Relaxed point defects in La2W3O12 (C2/c)

Each is one defect in a periodic cell, named by the atoms that it adds and removes. Nearby atoms may have rearranged, and its site needn't be the most stable one. Unless it was free, the lattice is the bulk crystal's, which may come from another functional.

O in place of one W atom (La12O73W17, charge +4, atomic moments summing to 1.7 μB), loosely relaxed in r2SCAN:
102
Lattice="0 11.8467 0 -0.0515 5.9234 -11.0497 -11.857 5.9234 -0.0006" pbc="T T T"
O -4.722 8.311 -10.807
W -3.022 7.674 -10.699
W -6.933 13.604 -10.584
O -8.674 14.198 -10.619
O -0.742 14.188 -10.581
O -5.271 17.388 -10.507
W -10.846 19.499 -10.522
O -1.331 11.355 -10.399
O -1.288 8.491 -10.273
O -9.252 11.392 -10.327
O -5.188 14.388 -10.281
O -9.15 20.293 -10.225
La -10.815 13.299 -9.985
La -2.974 13.375 -9.963
La -6.903 19.291 -10.002
O -4.452 11.349 -9.867
O -8.474 17.291 -9.795
O -0.655 17.259 -9.825
O -3.071 6.901 -9.096
O -6.873 12.789 -8.994
O -10.88 18.639 -8.95
O -6.278 9.478 -8.695
O -10.43 15.379 -8.651
O -2.456 15.275 -8.568
W -4.95 10.552 -8.305
W -1.059 16.323 -8.319
W -9.009 16.379 -8.322
O -7.67 15.293 -7.957
O -11.516 21.251 -7.934
O -3.625 9.506 -7.792
O -11.042 12.69 -7.668
O -3.073 12.615 -7.65
O -6.756 18.833 -7.582
O -1.543 5.392 -6.835
O -5.544 11.447 -6.821
O -9.309 17.34 -6.812
La -3.262 7.284 -6.744
La -7.094 13.356 -6.659
La -10.858 19.262 -6.63
O -8.67 8.518 -6.386
O -1.131 8.22 -6.252
O -4.8 14.205 -6.306
O -4.652 17.191 -6.256
O -8.771 11.525 -6.179
W -3.067 13.431 -6.058
W -11.358 13.458 -6.092
W -6.956 7.774 -6.003
O -1.299 13.963 -5.98
O -9.539 14.329 -5.843
O -5.217 8.377 -5.739
O -0.552 11.039 -5.609
O -10.622 15.175 -5.338
O -10.658 9.431 -5.173
O -6.706 15.386 -5.175
W -8.973 10.178 -5.071
W -4.936 15.922 -5.081
O -3.293 12.113 -4.918
O -7.233 6.494 -4.838
O -11.495 12.235 -4.847
O -3.212 15.117 -4.807
O -7.239 9.458 -4.746
La -1 4.199 -4.619
La -5.173 10.589 -4.539
O -0.818 10.564 -4.463
La -8.693 16.492 -4.382
O -2.917 9.151 -4.348
O -6.682 12.426 -4.286
O -10.444 18.302 -4.255
O -2.449 6.346 -4.201
O -4.944 4.906 -3.512
O -9.066 10.915 -3.458
O -0.96 11.424 -3.476
O -3.485 8.648 -3.377
O -8.454 14.422 -3.077
O -0.367 2.55 -2.969
W -7.056 13.384 -2.784
W -10.864 7.36 -2.726
W -1.964 6.679 -2.525
O -5.612 14.349 -2.502
O -1.091 8.198 -2.388
O -9.442 8.317 -2.365
O -4.916 10.656 -2.19
O -0.951 5.171 -2.138
O -8.932 16.943 -2.038
O -3.322 6.586 -1.378
O -11.341 6.41 -1.253
O -7.391 12.391 -1.314
La -5.065 4.492 -1.117
La -8.912 10.384 -1.075
O -2.69 3.442 -0.955
La -1.018 10.317 -0.985
O -6.703 9.351 -0.76
O -2.643 12.317 -0.789
O -10.646 15.276 -0.756
O -6.599 6.408 -0.707
O -10.544 12.319 -0.661
O -11.139 9.503 -0.463
W -4.945 10.079 -0.485
W -8.943 16.065 -0.478
W -1.008 4.096 -0.416
O -3.187 9.508 -0.387
O -7.212 15.419 -0.449

O in place of one W atom (La12O73W17, charge +5, atomic moments summing to 2.5 μB), loosely relaxed in r2SCAN:
102
Lattice="0 11.8467 0 -0.0515 5.9234 -11.0497 -11.857 5.9234 -0.0006" pbc="T T T"
O -4.723 8.294 -10.832
W -3.02 7.664 -10.718
W -6.933 13.594 -10.601
O -8.675 14.194 -10.61
O -0.733 14.175 -10.567
O -5.28 17.377 -10.498
W -10.838 19.489 -10.508
O -1.317 11.342 -10.388
O -1.283 8.476 -10.283
O -9.247 11.387 -10.31
O -5.188 14.376 -10.282
O -9.144 20.288 -10.209
La -10.817 13.294 -10.02
La -2.965 13.366 -9.958
La -6.898 19.279 -10.011
O -4.435 11.341 -9.869
O -8.482 17.257 -9.768
O -0.663 17.256 -9.831
O -3.075 6.883 -9.117
O -6.859 12.788 -9.006
O -10.851 18.614 -8.937
O -6.258 9.465 -8.709
O -10.501 15.364 -8.601
O -2.456 15.274 -8.55
W -4.923 10.528 -8.314
W -1.062 16.329 -8.32
W -9.084 16.383 -8.298
O -7.798 15.257 -7.878
O -11.511 21.262 -7.946
O -3.593 9.476 -7.825
O -11.05 12.631 -7.69
O -3.044 12.6 -7.64
O -6.763 18.853 -7.572
O -1.527 5.417 -6.834
La -3.311 7.258 -6.784
O -5.505 11.427 -6.824
O -9.369 17.313 -6.758
La -7.013 13.332 -6.686
La -10.845 19.307 -6.638
O -8.669 8.57 -6.395
O -1.141 8.221 -6.307
O -4.777 14.203 -6.317
O -4.655 17.177 -6.262
O -8.804 11.607 -6.147
W -11.418 13.396 -6.141
W -3.048 13.427 -6.058
W -6.952 7.835 -6.015
O -1.288 13.979 -5.978
O -5.212 8.425 -5.765
O -9.56 14.313 -5.778
O -0.562 11.084 -5.651
O -10.657 9.463 -5.166
O -10.565 15.082 -5.248
O -6.701 15.387 -5.192
W -8.98 10.226 -5.069
W -4.933 15.916 -5.077
O -3.264 12.113 -4.909
O -11.535 12.223 -4.858
O -7.204 6.573 -4.819
O -7.239 9.517 -4.761
O -3.219 15.103 -4.784
La -1.022 4.18 -4.6
La -5.159 10.607 -4.515
O -0.827 10.599 -4.513
O -2.916 9.12 -4.364
O -6.678 12.434 -4.291
La -8.587 16.6 -4.321
O -2.449 6.342 -4.19
O -10.478 18.288 -4.248
O -4.973 4.919 -3.521
O -9.082 10.941 -3.45
O -1.023 11.443 -3.54
O -3.471 8.677 -3.36
O -8.466 14.443 -3.14
O -0.368 2.554 -2.957
W -7.071 13.402 -2.803
W -10.862 7.369 -2.72
W -1.956 6.677 -2.517
O -5.625 14.363 -2.528
O -1.08 8.199 -2.395
O -9.423 8.309 -2.376
O -4.904 10.641 -2.178
O -0.943 5.17 -2.133
O -8.936 16.955 -2.018
O -3.318 6.588 -1.373
O -11.346 6.4 -1.266
O -7.405 12.41 -1.332
La -5.053 4.486 -1.118
La -8.901 10.379 -1.076
O -2.683 3.442 -0.957
La -1.019 10.301 -0.977
O -6.7 9.342 -0.761
O -2.637 12.31 -0.81
O -6.606 6.394 -0.719
O -10.637 15.265 -0.748
O -10.532 12.314 -0.65
O -11.127 9.491 -0.465
W -4.938 10.067 -0.472
O -7.216 15.406 -0.465
W -8.943 16.059 -0.46
W -1 4.088 -0.41
O -3.178 9.505 -0.365
